Relaxed structures from a DFT study of these cases:
- (cyclopentadienyl)tris(dimethylamido)hafnium adsorbed on a full inhibitor layer of ethanethiol (bound by EtSH → C2H5S* + ½ H2; 6.1 per nm²) on bare Cu(111)
- the reaction [C2H5S]* + HfCp(NMe2)3 → NMe2* + [C2H5S]Hf(C5H5)(NMe2)2 (HfCp(NMe2)3 = (cyclopentadienyl)tris(dimethylamido)hafnium) at a full inhibitor layer of ethanethiol (bound by EtSH → C2H5S* + ½ H2; 6.1 per nm²) on bare Cu(111)
- (cyclopentadienyl)tris(dimethylamido)hafnium adsorbed on a full inhibitor layer of ethanethiol (bound by EtSH → C2H5S* + ½ H2; 6.1 per nm²), less one molecule per cell, on bare Cu(111)
- the reaction HfCp(NMe2)3 → C11H22HfN3* + H* (by C-H scission; HfCp(NMe2)3 = (cyclopentadienyl)tris(dimethylamido)hafnium) at a full inhibitor layer of ethanethiol (bound by EtSH → C2H5S* + ½ H2; 6.1 per nm²), less one molecule per cell, on bare Cu(111)
- the reaction [C2H5S]* + HfCp(NMe2)3 → NMe2* + [C2H5S]Hf(C5H5)(NMe2)2 (HfCp(NMe2)3 = (cyclopentadienyl)tris(dimethylamido)hafnium) at a full inhibitor layer of ethanethiol (bound by EtSH → C2H5S* + ½ H2; 6.1 per nm²), less one molecule per cell, on bare Cu(111)
- the reaction HfCp(NMe2)3 → Hf(C5H5)(NMe2)2* + NMe2* (HfCp(NMe2)3 = (cyclopentadienyl)tris(dimethylamido)hafnium) at a full inhibitor layer of ethanethiol (bound by EtSH → C2H5S* + ½ H2; 6.1 per nm²), less one molecule per cell, on bare Cu(111)

They can include metastable forms and reference structures, such as a clean host or a free molecule. Learned potentials proposed many of the starting structures, and made any amorphous part.

A slab (C16Cu108H41NS7), relaxed in r2SCAN+rVV10 with the first 54 atoms held:
173
Lattice="13.0813 0 0 -6.5407 11.3288 0 0 0 30" pbc="T T F"
Cu 2.907 0 6
Cu 7.267 0 6
Cu 11.628 0 6
Cu 0.727 1.259 6
Cu 5.087 1.259 6
Cu 9.448 1.259 6
Cu -1.454 2.518 6
Cu 2.907 2.518 6
Cu 7.267 2.518 6
Cu 0.727 3.776 6
Cu 5.087 3.776 6
Cu 9.448 3.776 6
Cu -1.454 5.035 6
Cu 2.907 5.035 6
Cu 7.267 5.035 6
Cu -3.634 6.294 6
Cu 0.727 6.294 6
Cu 5.087 6.294 6
Cu -1.454 7.553 6
Cu 2.907 7.553 6
Cu 7.267 7.553 6
Cu -3.634 8.811 6
Cu 0.727 8.811 6
Cu 5.087 8.811 6
Cu -5.814 10.07 6
Cu -1.453 10.07 6
Cu 2.907 10.07 6
Cu 1.454 0 8.056
Cu 5.814 0 8.056
Cu 10.174 0 8.056
Cu -0.727 1.259 8.056
Cu 3.634 1.259 8.056
Cu 7.994 1.259 8.056
Cu 1.454 2.518 8.056
Cu 5.814 2.518 8.056
Cu 10.174 2.518 8.056
Cu -0.727 3.776 8.056
Cu 3.634 3.776 8.056
Cu 7.994 3.776 8.056
Cu -2.907 5.035 8.056
Cu 1.454 5.035 8.056
Cu 5.814 5.035 8.056
Cu -0.727 6.294 8.056
Cu 3.634 6.294 8.056
Cu 7.994 6.294 8.056
Cu -2.907 7.553 8.056
Cu 1.454 7.553 8.056
Cu 5.814 7.553 8.056
Cu -5.087 8.811 8.056
Cu -0.727 8.811 8.056
Cu 3.634 8.811 8.056
Cu -2.907 10.07 8.056
Cu 1.454 10.07 8.056
Cu 5.814 10.07 8.056
Cu 2.189 1.239 10.121
Cu 6.54 1.246 10.121
Cu 10.886 1.259 10.111
Cu -0.006 2.495 10.078
Cu 4.37 2.522 10.109
Cu 8.733 2.535 10.128
Cu 2.178 3.743 10.088
Cu 6.524 3.759 10.101
Cu -0.053 5.011 10.128
Cu 4.351 5.02 10.103
Cu 8.723 5.005 10.083
Cu -2.154 6.274 10.131
Cu 2.167 6.291 10.09
Cu 6.517 6.278 10.098
Cu -0.002 7.547 10.088
Cu 4.353 7.52 10.102
Cu 8.702 7.547 10.063
Cu -2.192 8.782 10.108
Cu 2.165 8.806 10.145
Cu 6.514 8.809 10.114
Cu -4.362 10.063 10.105
Cu 0.019 10.065 10.114
Cu 4.344 10.061 10.075
Cu -2.177 11.313 10.076
Cu 2.186 11.322 10.112
Cu 6.55 11.305 10.097
Cu 10.909 3.748 10.196
Cu 9.424 6.316 12.013
Cu 5.094 1.246 12.131
Cu 0.803 1.25 12.123
Cu 7.258 2.565 12.119
Cu 0.731 3.772 12.099
Cu 2.859 5.013 12.092
Cu 7.323 5.025 12.092
Cu 0.701 6.231 12.099
Cu 7.215 7.501 12.091
Cu -3.607 8.782 12.137
Cu 5.046 8.798 12.128
Cu -1.448 10.059 12.075
Cu -3.603 11.247 12.148
Cu 5.065 11.286 12.073
Cu 9.485 1.292 12.158
Cu -1.377 2.443 12.2
Cu 2.91 2.585 12.154
Cu 5.071 3.77 12.201
Cu 5.041 6.286 12.189
Cu 2.866 7.442 12.153
Cu -1.445 7.496 12.181
Cu 0.734 8.773 12.198
Cu 2.906 10.113 12.165
Cu 7.234 10.087 12.171
Cu 0.71 11.285 12.179
Cu 9.467 3.821 12.274
Cu -1.437 4.966 12.404
S 8.077 1.142 13.916
S 3.606 1.228 13.9
N 10.324 4.621 13.939
S 5.793 5.06 13.947
S 3.513 8.74 13.913
S -5.027 8.892 13.892
S -0.407 1.185 13.996
H -3.32 6.691 13.951
S -0.598 8.498 14.043
H 10.79 2.668 14.614
C -3.304 5.804 14.6
H 3.012 4.101 14.76
H 3.036 5.865 14.86
H 1.215 7.138 14.854
H 0.019 3.335 15.024
C 10.408 3.613 14.99
H 8.754 5.634 14.963
H -0.342 6.302 15.018
H 5.482 7.928 15.044
H 5.59 1.815 15.131
H 1.443 2.279 15.054
H 5.236 0.089 15.244
C 0.37 2.324 15.241
C 0.179 7.251 15.176
H 5.309 9.681 15.203
H 2.154 10.583 15.242
C 4.798 1.088 15.315
C 4.777 8.729 15.274
H -3.23 9.702 15.262
H -4.662 10.751 15.35
C 8.84 0.324 15.395
H 9.911 0.538 15.35
H 9.41 3.429 15.418
C 3.349 4.948 15.365
C -4.314 9.717 15.389
C 4.848 4.922 15.543
H -2.677 6.092 15.461
H -2.025 3.961 15.811
H 5.193 3.995 16.003
H 5.2 5.757 16.151
H 2.846 4.899 16.337
C 4.09 1.321 16.634
C 0.026 1.877 16.646
H 3.52 7.616 16.641
C 0.09 7.725 16.612
H -4.431 7.957 16.641
C 4.102 8.54 16.617
H 7.148 0.535 16.72
C 8.204 0.807 16.681
H 3.602 2.298 16.654
H 0.612 8.677 16.739
C -4.75 9.001 16.65
H 3.328 0.562 16.818
H 0.388 0.863 16.83
H -1.053 1.885 16.816
H 8.283 1.891 16.789
H 7.246 9.023 16.761
H 3.427 9.367 16.843
H -0.949 7.863 16.919
H 0.55 6.992 17.282
H 0.492 2.543 17.379
H 4.853 8.49 17.411
H 8.703 0.344 17.538
H 4.81 1.286 17.457
H -4.308 9.484 17.528

A molecule (C11H22HfN2S), relaxed in r2SCAN+rVV10:
37
C11H22HfN2S
C 1.578 -1.801 -2.598
C 0.151 -1.524 -3.035
S -0.538 0.029 -2.351
H 2.23 -0.969 -2.87
H 1.642 -1.927 -1.514
H 1.96 -2.71 -3.071
H 0.101 -1.412 -4.119
H -0.511 -2.351 -2.768
Hf -0.374 0.057 0.11
C -2.036 -1.763 0.515
C -0.834 -2.446 0.2
C 0.093 -2.195 1.231
C -0.525 -1.344 2.18
C -1.849 -1.09 1.743
H -2.931 -1.751 -0.09
H -0.663 -3.053 -0.675
H 1.106 -2.563 1.272
H -0.074 -0.957 3.081
H -2.576 -0.471 2.248
C 2.546 0.089 1.526
N 1.524 0.548 0.616
C 2.041 1.619 -0.229
H 2.163 -0.68 2.194
H 3.411 -0.325 0.987
H 2.922 0.916 2.145
H 2.879 1.272 -0.849
H 1.271 1.995 -0.91
H 2.396 2.464 0.377
C -0.943 3.022 1
N -1.379 1.794 0.372
C -2.785 1.849 0.021
H -1.527 3.239 1.906
H 0.107 2.957 1.284
H -1.064 3.88 0.323
H -3.108 0.917 -0.451
H -2.981 2.654 -0.7
H -3.419 2.028 0.902
